Relaxed surfaces of Ti3C2Au3 (R-3m)

Miller indices refer to the conventional cell with roughly a = 3.1 Å, c = 40.7 Å. A slab's termination, or an adsorbate's site, needn't be the most stable one. Unless it was free, the lattice is the bulk crystal's, which may come from another functional.

A (0001) slab (3 Au, 2 C and 3 Ti atoms), relaxed in r2SCAN with the first 5 atoms held:
8
Lattice="3.0857 0 0 -1.5428 2.6723 0 0 0 25.9826" pbc="T T F"
Au 0 0 6.099
Au 1.543 0.891 8.398
Ti 0 1.782 10.517
C 0 0 11.592
Ti 1.543 0.891 12.885
C 0 1.782 14.183
Ti 0 0 15.236
Au 1.543 0.891 17.346

A (0001) slab with O added as an adsorbate (9 Au, 6 C, 1 O and 9 Ti atoms), relaxed in r2SCAN with the first 15 atoms held:
25
Lattice="0 5.3446 0 -4.6285 2.6723 0 0 0 25.9826" pbc="T T F"
Au 0 0 6.099
Au -1.543 2.672 6.099
Au -3.086 5.345 6.099
Au -1.543 0.891 8.398
Au -3.086 3.563 8.398
Au 0 3.563 8.398
Ti -3.086 1.782 10.517
Ti 0 1.782 10.517
Ti -1.543 4.454 10.517
C 0 0 11.592
C -1.543 2.672 11.592
C -3.086 5.345 11.592
Ti -1.543 0.891 12.885
Ti -3.086 3.563 12.885
Ti 0 3.563 12.885
C -3.085 1.781 14.193
C -4.628 4.454 14.179
C -1.543 4.453 14.179
Ti -0.008 0.005 15.244
Ti -1.533 2.677 15.245
Ti -3.085 5.334 15.245
Au -1.443 0.833 17.37
Au -0.09 3.51 17.365
Au -3.085 3.667 17.365
O -3.077 1.777 18.468

A (0001) slab with O added as an adsorbate (9 Au, 6 C, 1 O and 9 Ti atoms), relaxed in r2SCAN with the first 18 atoms held:
25
Lattice="0 5.3446 0 -4.6285 2.6723 0 0 0 25.9826" pbc="T T F"
Au -1.543 0.891 6.138
Au -3.086 3.563 6.138
Au 0 3.563 6.138
Ti 0 0 8.249
Ti -1.543 2.672 8.249
Ti -3.086 5.345 8.249
C -3.086 1.782 9.305
C 0 1.782 9.305
C -1.543 4.454 9.305
Ti -1.543 0.891 10.598
Ti -3.086 3.563 10.598
Ti 0 3.563 10.598
C 0 0 11.891
C -1.543 2.672 11.891
C -3.086 5.345 11.891
Ti -3.086 1.782 12.965
Ti 0 1.782 12.965
Ti -1.543 4.454 12.965
Au -3.082 3.57 15.089
Au -0.011 3.57 15.089
Au -1.547 6.228 15.089
Au -1.551 2.486 17.399
Au -4.471 2.773 17.399
Au -3.262 5.446 17.403
O -1.552 4.459 18.227
